Relaxed structures from a DFT study of a regular O atom near the interface of amorphous Al2O3 on ZnO(11-20)

They can include metastable forms and reference structures, such as a clean host or a free molecule. Learned potentials proposed many of the starting structures, and made any amorphous part.

A reaction's end (Al50HO139Zn64, charge +1), relaxed in r2SCAN:
254
Lattice="11.2082 0 0 0 10.4233 0 0 0 24.4161" pbc="T T T"
Zn 7.56 2.68 0.277
O 3.961 7.153 0.541
O 9.611 1.724 0.617
Zn 3.84 5.153 0.649
O 7.567 10.04 0.629
Zn 9.552 10.187 0.608
O 7.553 4.591 0.717
Zn 1.871 2.61 0.825
O 1.878 4.623 0.809
Zn 2.025 7.931 0.811
O 2.012 9.831 0.801
O 3.791 2.076 0.875
Zn 9.306 5.236 0.93
O 9.473 7.268 0.854
Zn 7.646 7.934 0.862
Zn 3.763 0.073 0.968
O 6.716 2.082 2.203
Zn 6.729 0.134 2.324
Zn 10.334 2.524 2.256
O 4.734 4.652 2.32
Zn 6.642 5.2 2.261
Zn 4.833 7.804 2.281
Zn 1.034 10.407 2.347
O 1.02 1.966 2.412
Zn 4.886 2.69 2.419
O 10.406 4.521 2.375
O 1.133 7.181 2.443
O 6.682 7.194 2.378
Zn 10.487 7.811 2.437
O 4.884 9.79 2.368
O 10.391 9.765 2.351
Zn 1.027 5.23 2.509
O 9.459 1.964 3.925
Zn 7.607 2.629 3.856
O 7.58 4.598 3.932
O 3.905 7.212 3.923
O 7.614 9.791 3.913
O 3.894 1.972 3.958
Zn 2.022 2.578 3.981
O 2.024 4.555 4.032
Zn 3.868 5.238 3.973
Zn 9.449 5.174 3.988
O 9.484 7.152 3.998
Zn 2.046 7.847 4.035
Zn 7.622 7.81 3.979
O 2.026 9.812 3.98
Zn 3.898 10.414 3.968
Zn 9.476 10.413 3.955
O 6.693 1.966 5.503
Zn 10.413 2.577 5.522
Zn 6.677 5.204 5.545
Zn 6.7 10.412 5.537
O 1.069 1.955 5.585
Zn 4.835 2.602 5.561
O 4.809 4.579 5.577
O 10.42 4.552 5.587
Zn 1.069 5.194 5.624
O 1.088 7.168 5.623
O 6.691 7.178 5.599
Zn 4.833 7.809 5.556
Zn 10.427 7.792 5.59
O 4.836 9.78 5.57
O 10.418 9.768 5.574
Zn 1.07 10.406 5.579
O 9.492 1.933 7.15
Zn 7.633 2.568 7.112
O 7.623 4.544 7.149
O 3.891 1.96 7.169
Zn 2.028 2.588 7.161
O 2.022 4.56 7.229
Zn 3.882 5.197 7.191
Zn 9.488 5.166 7.202
O 9.493 7.142 7.203
O 3.898 7.171 7.182
Zn 2.033 7.796 7.222
Zn 7.633 7.789 7.203
O 2.023 9.768 7.185
O 7.633 9.76 7.151
Zn 3.886 10.405 7.161
Zn 9.495 10.38 7.2
O 6.709 1.926 8.746
Zn 10.431 2.542 8.743
Zn 4.863 2.589 8.745
Zn 6.681 5.179 8.735
O 1.098 1.95 8.787
O 10.434 4.517 8.819
O 4.814 4.564 8.82
Zn 1.082 5.169 8.833
O 6.702 7.15 8.842
Zn 4.842 7.799 8.783
Zn 10.45 7.771 8.783
O 10.432 9.742 8.826
O 4.834 9.769 8.765
Zn 1.076 10.394 8.78
Zn 6.708 10.37 8.769
O 1.109 7.144 8.856
O 9.501 1.835 10.348
Zn 7.661 2.543 10.323
Zn 2.101 2.599 10.312
O 7.621 4.52 10.321
Zn 3.882 10.421 10.344
O 3.959 1.986 10.386
Zn 9.493 5.111 10.437
Zn 3.905 5.182 10.44
O 9.53 7.096 10.389
O 3.939 7.156 10.42
Zn 7.66 7.729 10.44
Zn 2.083 7.796 10.412
O 7.653 9.692 10.35
O 2.029 9.757 10.366
O 2.023 4.576 10.473
Zn 9.524 10.265 10.499
O 1.191 1.833 11.948
Zn 10.511 2.399 11.878
O 4.886 9.785 11.915
O 6.778 1.86 12.015
Zn 4.896 2.554 12.035
O 10.498 4.363 12.034
Zn 6.757 5.123 11.989
Zn 10.435 7.654 12.033
Zn 4.851 7.791 12.045
Zn 6.781 10.252 12.038
O 4.85 4.565 12.124
Zn 1.105 5.204 12.118
Zn 1.147 10.242 12.073
O 6.694 7.109 12.226
O 1.206 7.236 12.195
O 10.482 9.635 12.169
O 7.964 4.151 13.115
O 9.177 6.544 13.132
O 8.038 9.32 13.191
O 2.608 9.504 13.207
O 3.657 1.668 13.307
O 9.335 1.562 13.387
Al 2.09 2.449 13.359
Al 7.762 2.454 13.4
O 2.409 4.234 13.381
O 3.731 6.84 13.403
Al 7.833 7.609 13.548
Al 4.12 10.384 13.494
Al 9.603 4.865 13.561
Al 2.277 7.834 13.55
Al 3.967 5.082 13.659
Al 9.593 9.982 13.877
O 0.196 5.635 14.222
O 0.75 2.835 14.424
O 5.484 10.02 14.463
O 11.131 0.282 14.582
O 6.82 1.977 14.794
Al 10.47 1.976 14.797
O 9.942 8.371 14.766
O 4.835 4.128 14.861
O 9.592 3.72 14.968
Al 1.285 4.484 15.087
Al 11.142 7.122 15.107
O 1.374 8.146 15.083
O 7.545 7.36 15.31
Al 6.785 0.245 15.379
O 8.569 10.381 15.53
O 2.788 5.512 15.615
Al 1.017 9.891 15.72
O 2.456 0.374 15.86
Al 6.134 3.171 15.916
O 6.814 4.838 16.227
Al 8.998 7.891 16.239
Al 3.783 4.112 16.335
O 4.991 7.657 16.348
O 2.344 3.048 16.401
Al 6.377 6.544 16.4
O 10.168 1.877 16.563
O 10.304 6.704 16.593
Al 9.961 3.634 16.695
O 0.344 4.461 16.689
O 4.647 2.572 16.838
H 1.516 3.37 16.835
Al 3.468 6.716 16.985
O 6.334 0.031 17.069
Al 9.484 0.25 17.082
Al 3.204 1.417 17.058
O 11.094 9.755 17.204
O 7.235 2.723 17.335
O 4.463 5.292 17.533
O 1.758 6.761 17.7
O 8.719 8.779 17.703
Al 5.045 9.081 17.676
Al 7.388 4.538 17.898
Al 0.177 5.916 17.934
O 3.973 0.018 17.997
O 7.194 6.544 18.002
O 9.166 4.401 18.087
Al 7.021 1.233 18.229
O 3.882 7.837 18.435
O 8.694 0.755 18.605
O 2.2 1.555 18.658
Al 7.613 8.043 18.883
Al 11.099 9.025 18.857
O 2.799 4.113 19.085
Al 4.51 4.512 19.145
O 10.718 7.286 19.109
O 6.256 4.144 19.246
O 0.342 4.675 19.248
Al 2.347 7.578 19.16
O 6.169 9.058 19.169
Al 2.846 0.056 19.335
Al 1.345 3.014 19.312
O 1.632 9.175 19.328
O 10.892 2.333 19.443
Al 9.961 3.914 19.695
O 6.299 1.444 19.926
Al 9.681 1.234 20.124
O 10.379 9.92 20.201
O 8.643 2.763 20.295
Al 6.976 3.111 20.536
O 2.171 6.581 20.523
O 8.189 7.693 20.501
Al 5.76 10.22 20.474
Al 9.842 6.938 20.643
O 3.965 10.237 20.74
O 4.273 4.727 20.899
Al 2.447 4.784 20.851
O 9.537 5.202 20.889
O 1.706 3.104 21.066
O 6.937 4.366 21.819
O 11.065 7.639 21.774
O 6.693 9.631 21.857
O 1.408 0.119 22.031
O 10.133 1.132 21.997
Al 10.887 9.888 21.966
Al 7.147 7.768 22.134
Al 5.376 5.069 22.205
O 5.505 6.827 22.177
Al 1.634 7.112 22.18
Al 1.651 1.91 22.302
Al 3.172 10.085 22.402
Al 8.712 4.917 22.49
O 1.941 5.317 22.503
O 2.974 8.253 22.565
O 3.326 1.546 22.758
O 8.525 6.762 22.781
O 8.834 3.293 23.122
Al 10.126 2.218 23.406
Al 4.621 7.902 23.44
O 10.156 9.208 23.455
O 6.154 1.554 23.642
O 0.679 2.622 23.606
O 4.684 4.148 23.57
O 10.35 5.319 23.61
Al 10.224 7.36 23.572
O 4.554 9.785 23.622
Al 6.394 10.144 23.629
Al 4.584 2.371 23.71
O 6.436 8.228 23.826
Al 0.883 5.179 23.864
O 0.877 7.042 23.952

A reaction's end (Al50HO139Zn64, charge +1), relaxed in r2SCAN:
254
Lattice="11.2082 0 0 0 10.4233 0 0 0 24.4161" pbc="T T T"
Zn 7.545 2.706 0.269
O 3.947 7.174 0.533
O 9.648 1.744 0.612
Zn 3.828 5.173 0.642
O 7.567 10.065 0.613
Zn 9.555 10.212 0.613
O 7.553 4.624 0.702
Zn 1.863 2.628 0.809
O 1.869 4.639 0.792
Zn 2.006 7.937 0.804
Zn 7.638 7.954 0.847
O 2.002 9.836 0.81
Zn 3.75 0.086 0.95
O 3.782 2.089 0.857
O 9.469 7.293 0.858
Zn 9.308 5.262 0.953
O 6.72 2.097 2.193
Zn 6.73 0.145 2.314
Zn 10.341 2.535 2.263
O 4.732 4.661 2.308
Zn 6.639 5.215 2.255
Zn 4.829 7.817 2.271
O 4.882 9.804 2.348
O 1.03 1.977 2.403
Zn 4.883 2.697 2.402
O 10.407 4.531 2.385
O 1.127 7.19 2.448
O 6.681 7.21 2.37
Zn 10.484 7.825 2.445
O 10.39 9.778 2.357
Zn 1.034 10.416 2.357
Zn 1.032 5.239 2.5
O 3.903 1.974 3.948
O 9.464 1.968 3.929
Zn 7.61 2.633 3.851
O 7.582 4.604 3.925
O 3.909 7.214 3.918
O 7.615 9.796 3.904
Zn 2.029 2.581 3.976
O 2.027 4.559 4.026
Zn 3.873 5.24 3.968
Zn 9.453 5.177 4.001
O 9.486 7.155 4.008
Zn 2.048 7.847 4.038
Zn 7.622 7.813 3.974
O 2.032 9.813 3.986
Zn 3.904 10.414 3.958
Zn 9.478 10.416 3.965
O 6.703 1.961 5.502
Zn 10.422 2.571 5.528
Zn 6.686 5.197 5.548
Zn 6.71 10.405 5.536
O 1.08 1.95 5.582
Zn 4.843 2.596 5.554
O 10.428 4.547 5.596
O 4.816 4.573 5.572
Zn 1.079 5.187 5.628
O 1.097 7.163 5.632
O 6.699 7.172 5.599
Zn 4.839 7.801 5.553
Zn 10.434 7.784 5.602
O 4.845 9.774 5.559
O 10.427 9.761 5.579
Zn 1.08 10.399 5.59
Zn 7.645 2.553 7.114
O 7.647 9.744 7.146
O 3.904 1.946 7.165
O 9.505 1.917 7.158
Zn 2.04 2.574 7.161
O 2.033 4.547 7.233
O 7.634 4.53 7.151
Zn 9.501 5.149 7.218
Zn 3.895 5.18 7.194
O 9.507 7.127 7.221
O 3.91 7.155 7.183
Zn 2.043 7.78 7.234
Zn 7.645 7.771 7.204
O 2.036 9.753 7.196
Zn 3.898 10.39 7.152
Zn 9.511 10.364 7.211
O 6.724 1.901 8.749
Zn 4.878 2.568 8.743
Zn 6.703 5.153 8.749
O 1.116 1.921 8.787
Zn 10.45 2.519 8.751
O 4.832 4.542 8.822
O 10.451 4.494 8.832
Zn 1.099 5.15 8.848
O 6.722 7.126 8.85
Zn 10.464 7.741 8.806
Zn 4.859 7.77 8.783
O 4.852 9.743 8.752
O 10.452 9.714 8.835
Zn 6.726 10.344 8.767
Zn 1.098 10.364 8.803
O 1.127 7.127 8.876
Zn 7.682 2.506 10.326
Zn 2.112 2.589 10.307
O 7.658 4.481 10.325
O 7.682 9.664 10.344
Zn 3.897 10.394 10.321
O 9.522 1.805 10.358
O 3.972 1.957 10.384
Zn 3.916 5.143 10.448
O 3.957 7.121 10.421
O 9.559 7.057 10.427
Zn 7.692 7.699 10.443
Zn 2.098 7.751 10.446
O 2.051 9.717 10.396
O 2.03 4.561 10.487
Zn 9.533 5.068 10.472
Zn 9.555 10.236 10.51
O 1.205 1.804 11.935
Zn 10.524 2.366 11.897
O 4.924 9.726 11.88
O 6.789 1.829 12.028
Zn 4.906 2.535 12.034
Zn 6.803 5.066 12
Zn 4.897 7.724 12.035
Zn 6.824 10.218 12.033
O 10.532 4.329 12.072
O 4.899 4.539 12.119
Zn 10.466 7.622 12.063
Zn 1.175 10.216 12.101
Zn 1.142 5.158 12.208
O 6.745 7.049 12.227
O 10.507 9.603 12.183
O 1.23 7.198 12.256
O 8.02 4.127 13.143
O 9.264 6.511 13.236
O 8.068 9.245 13.173
O 3.658 1.617 13.293
Al 2.116 2.467 13.318
O 2.485 4.191 13.323
O 2.633 9.475 13.276
O 9.328 1.527 13.392
Al 7.768 2.436 13.412
O 3.778 6.816 13.41
Al 4.168 10.345 13.414
Al 9.676 4.808 13.633
Al 7.858 7.541 13.563
Al 2.316 7.789 13.595
Al 4.002 5.051 13.659
Al 9.582 9.941 13.882
O 0.262 5.477 14.34
O 0.776 2.716 14.441
O 5.484 10.032 14.458
O 11.107 0.242 14.587
Al 10.436 1.943 14.823
O 6.818 1.994 14.814
O 10.009 8.361 14.835
O 4.909 4.152 14.873
O 9.611 3.652 15.034
Al 11.15 7.005 15.127
O 1.384 8.087 15.128
O 7.545 7.343 15.32
Al 6.771 0.267 15.388
Al 1.331 4.283 15.384
H 1.722 1.286 15.478
O 8.54 10.357 15.509
O 2.81 5.54 15.643
Al 0.833 9.733 15.742
O 2.165 0.53 15.915
Al 6.195 3.215 15.95
O 2.477 3.062 16.19
Al 3.834 4.154 16.329
O 6.865 4.87 16.253
O 4.991 7.707 16.339
Al 8.998 7.844 16.258
Al 6.346 6.554 16.425
O 10.144 1.79 16.589
O 10.29 6.664 16.622
Al 9.944 3.548 16.793
O 0.3 4.393 16.857
O 4.739 2.668 16.984
Al 3.448 6.736 16.981
O 6.314 0.098 17.079
Al 9.405 0.185 17.107
Al 3.206 1.615 17.088
O 11.035 9.698 17.239
O 7.333 2.761 17.339
O 4.527 5.368 17.523
Al 5.022 9.126 17.639
O 1.726 6.771 17.719
O 8.667 8.8 17.676
O 3.866 0.035 17.823
Al 7.42 4.595 17.932
Al 0.148 5.895 17.985
O 7.191 6.576 18.019
Al 7.014 1.294 18.241
O 9.186 4.439 18.151
O 3.85 7.899 18.404
O 8.659 0.745 18.638
O 2.208 1.614 18.634
Al 7.579 8.082 18.888
Al 11.08 9.018 18.903
O 2.792 4.172 18.996
Al 4.515 4.522 19.111
O 10.665 7.297 19.133
O 6.131 9.102 19.149
Al 1.323 3.082 19.213
Al 2.337 7.612 19.151
Al 2.832 0.084 19.258
O 6.27 4.169 19.251
O 1.614 9.21 19.313
O 10.867 2.38 19.385
O 0.359 4.746 19.391
Al 9.96 3.95 19.754
O 6.276 1.485 19.926
Al 9.681 1.265 20.114
O 10.37 9.948 20.217
O 8.639 2.778 20.322
O 2.184 6.634 20.521
O 8.151 7.731 20.507
Al 5.748 10.256 20.468
Al 6.972 3.142 20.552
Al 9.796 6.957 20.674
O 3.944 10.271 20.675
Al 2.388 4.815 20.778
O 4.236 4.742 20.86
O 9.479 5.228 20.925
O 1.72 3.103 20.982
O 6.902 4.39 21.836
O 11.045 7.649 21.78
O 6.67 9.66 21.851
O 1.399 0.155 22.026
O 10.149 1.177 21.991
Al 10.885 9.929 21.978
Al 7.119 7.794 22.136
Al 5.326 5.093 22.177
O 5.478 6.853 22.17
Al 1.617 7.123 22.174
Al 1.651 1.957 22.254
Al 3.158 10.115 22.363
Al 8.671 4.943 22.531
O 1.889 5.317 22.452
O 2.951 8.283 22.556
O 3.322 1.575 22.725
O 8.505 6.802 22.788
O 8.807 3.304 23.127
Al 10.129 2.259 23.401
Al 4.595 7.931 23.431
O 10.165 9.234 23.461
O 6.141 1.581 23.635
O 0.685 2.706 23.562
O 4.651 4.174 23.551
O 10.321 5.333 23.619
Al 10.224 7.381 23.576
O 4.536 9.817 23.594
Al 6.378 10.172 23.622
Al 4.568 2.396 23.69
Al 0.862 5.153 23.832
O 6.41 8.257 23.825
O 0.871 7.034 23.947

A reaction's end (Al50HO139Zn64, charge +1), relaxed in r2SCAN:
254
Lattice="11.2082 0 0 0 10.4233 0 0 0 24.4161" pbc="T T T"
Zn 7.553 2.675 0.275
O 3.956 7.143 0.549
O 9.635 1.716 0.617
O 7.572 10.033 0.628
Zn 9.558 10.182 0.609
O 7.554 4.588 0.716
Zn 3.836 5.142 0.65
Zn 1.872 2.599 0.813
O 1.877 4.61 0.809
Zn 2.02 7.92 0.804
O 2.01 9.823 0.785
O 3.792 2.065 0.874
Zn 9.306 5.232 0.944
O 9.478 7.263 0.863
Zn 7.65 7.926 0.866
Zn 3.76 0.064 0.975
O 6.721 2.079 2.198
Zn 6.733 0.13 2.322
Zn 10.342 2.522 2.257
O 4.735 4.647 2.32
Zn 6.642 5.198 2.26
Zn 4.835 7.798 2.283
Zn 1.038 10.401 2.339
O 1.028 1.96 2.404
Zn 4.889 2.686 2.414
O 10.41 4.518 2.383
O 1.137 7.179 2.445
O 6.684 7.191 2.383
Zn 10.492 7.808 2.444
O 4.888 9.785 2.369
O 10.396 9.761 2.352
Zn 1.031 5.228 2.506
O 9.462 1.965 3.924
Zn 7.61 2.63 3.852
O 7.581 4.599 3.932
O 3.909 7.211 3.927
O 7.619 9.792 3.911
O 3.899 1.972 3.955
Zn 2.026 2.579 3.971
O 2.026 4.556 4.032
Zn 3.87 5.238 3.974
Zn 9.45 5.175 3.993
O 9.487 7.152 4.003
Zn 2.05 7.847 4.035
Zn 7.626 7.811 3.981
O 2.032 9.812 3.973
Zn 3.903 10.414 3.968
Zn 9.481 10.415 3.952
O 6.697 1.971 5.501
Zn 10.417 2.582 5.52
Zn 6.679 5.209 5.545
Zn 6.705 10.417 5.533
O 1.073 1.959 5.575
Zn 4.839 2.608 5.557
O 4.811 4.584 5.581
O 10.423 4.557 5.591
Zn 1.072 5.199 5.623
O 1.093 7.173 5.625
O 6.694 7.182 5.601
Zn 4.837 7.812 5.559
Zn 10.431 7.797 5.593
O 4.842 9.784 5.568
O 10.425 9.772 5.569
Zn 1.076 10.41 5.572
O 9.493 1.941 7.147
Zn 2.031 2.598 7.147
Zn 7.635 2.578 7.111
O 7.64 9.768 7.146
O 3.894 1.969 7.166
O 2.024 4.569 7.229
O 7.623 4.553 7.152
Zn 3.884 5.206 7.195
Zn 9.489 5.175 7.204
O 3.903 7.179 7.186
O 9.497 7.15 7.206
Zn 2.038 7.804 7.223
Zn 7.637 7.797 7.203
O 2.031 9.776 7.179
Zn 3.891 10.414 7.155
Zn 9.501 10.39 7.192
O 6.712 1.939 8.747
Zn 4.867 2.606 8.739
Zn 10.43 2.555 8.741
Zn 6.681 5.191 8.737
O 1.096 1.959 8.768
O 10.434 4.529 8.821
O 4.813 4.579 8.829
Zn 1.082 5.184 8.834
O 6.706 7.162 8.843
Zn 4.845 7.809 8.787
Zn 10.455 7.783 8.784
O 4.842 9.781 8.759
O 10.443 9.755 8.815
Zn 1.087 10.404 8.776
Zn 6.714 10.383 8.759
O 1.114 7.16 8.859
Zn 3.889 0.02 10.329
O 9.493 1.852 10.347
Zn 2.102 2.633 10.276
Zn 7.655 2.565 10.328
O 7.625 4.539 10.323
O 7.664 9.701 10.336
O 3.959 2.008 10.378
Zn 9.5 5.128 10.442
O 9.542 7.114 10.394
O 3.944 7.17 10.426
Zn 7.669 7.736 10.439
Zn 2.086 7.8 10.422
O 2.045 9.762 10.361
O 2.016 4.604 10.476
Zn 3.903 5.195 10.456
Zn 9.532 10.283 10.478
O 1.184 1.842 11.89
Zn 10.509 2.421 11.87
O 4.896 9.795 11.902
O 6.759 1.871 12.019
Zn 4.884 2.597 12.031
O 10.499 4.379 12.035
Zn 6.768 5.141 11.998
Zn 10.444 7.661 12.047
Zn 6.793 10.269 12.01
O 4.862 4.6 12.139
Zn 4.858 7.793 12.051
O 10.491 9.655 12.143
Zn 1.162 10.258 12.056
Zn 1.109 5.227 12.16
O 6.703 7.131 12.227
O 1.216 7.268 12.22
O 7.963 4.143 13.112
O 9.167 6.537 13.117
O 8.03 9.348 13.193
O 2.607 9.542 13.239
O 3.633 1.687 13.282
Al 2.075 2.506 13.279
O 2.431 4.253 13.331
O 9.308 1.539 13.389
Al 7.746 2.45 13.405
O 3.743 6.868 13.424
Al 4.133 10.413 13.45
Al 7.849 7.626 13.546
Al 9.607 4.869 13.567
Al 2.29 7.863 13.576
Al 3.959 5.099 13.688
Al 9.615 9.993 13.825
O 0.695 2.849 14.323
O 0.214 5.63 14.251
O 5.438 10.04 14.492
O 11.118 0.305 14.585
O 9.982 8.38 14.674
O 6.846 1.948 14.824
Al 10.44 1.999 14.776
O 4.855 4.097 14.857
O 9.565 3.716 14.963
Al 11.16 7.132 15.118
O 1.391 8.191 15.116
Al 1.25 4.437 15.212
O 7.566 7.415 15.317
Al 6.773 0.209 15.402
O 2.814 5.517 15.605
O 8.562 10.258 15.591
Al 0.994 9.927 15.732
H 2.045 2.21 15.831
O 2.344 0.573 15.937
Al 6.142 3.171 15.916
O 2.273 3.128 16.137
O 6.841 4.839 16.219
Al 9.02 8.066 16.194
Al 3.766 4.069 16.298
Al 6.426 6.551 16.394
O 5.01 7.631 16.377
O 10.129 1.888 16.541
O 10.293 6.829 16.6
Al 9.925 3.653 16.7
O 0.235 4.541 16.703
O 4.612 2.542 16.863
Al 3.475 6.661 16.994
O 6.307 0.019 17.098
Al 9.487 0.288 17.105
Al 3.336 1.317 17.186
O 11.076 9.771 17.204
O 7.196 2.719 17.351
O 4.473 5.23 17.508
O 1.746 6.746 17.687
Al 5.058 8.981 17.729
O 8.739 8.772 17.769
Al 7.362 4.548 17.918
Al 0.139 5.929 17.922
O 7.163 6.524 18.032
O 3.949 10.311 18.036
O 9.131 4.393 18.11
Al 7.012 1.225 18.244
O 3.892 7.743 18.474
O 8.686 0.771 18.614
O 2.271 1.548 18.676
Al 11.05 9 18.848
Al 7.627 8.008 18.908
O 2.789 4.118 19.045
Al 4.499 4.504 19.14
O 10.706 7.265 19.13
Al 1.338 3.028 19.235
Al 2.323 7.546 19.152
O 6.176 9.02 19.2
O 6.242 4.127 19.267
O 0.332 4.683 19.257
O 1.603 9.148 19.313
Al 2.816 0.014 19.391
O 10.89 2.322 19.394
Al 9.96 3.909 19.696
O 6.29 1.424 19.938
Al 9.691 1.234 20.125
O 10.369 9.915 20.201
O 8.648 2.751 20.312
Al 6.978 3.098 20.549
O 2.148 6.57 20.528
O 8.19 7.666 20.528
Al 5.764 10.196 20.493
Al 9.842 6.911 20.663
Al 2.412 4.77 20.826
O 3.967 10.209 20.76
O 4.244 4.717 20.891
O 9.531 5.181 20.911
O 1.693 3.082 21.014
O 6.922 4.354 21.829
O 11.058 7.626 21.786
O 6.7 9.616 21.873
O 1.412 0.11 22.003
O 10.158 1.134 21.993
Al 10.887 9.877 21.963
Al 5.353 5.056 22.195
O 5.497 6.815 22.184
Al 1.626 7.089 22.187
Al 7.144 7.748 22.152
Al 1.645 1.911 22.271
Al 3.164 10.072 22.423
Al 8.701 4.901 22.511
O 1.92 5.288 22.492
O 2.962 8.238 22.58
O 3.314 1.539 22.756
O 8.519 6.746 22.806
O 8.817 3.268 23.126
Al 10.132 2.217 23.405
Al 4.615 7.889 23.448
O 10.162 9.201 23.457
O 6.146 1.542 23.641
O 0.686 2.64 23.584
O 4.671 4.138 23.566
O 10.339 5.293 23.622
Al 10.225 7.349 23.581
O 4.551 9.774 23.628
Al 6.391 10.133 23.637
Al 4.576 2.361 23.706
O 6.427 8.214 23.84
Al 0.874 5.14 23.859
O 0.872 7.012 23.957
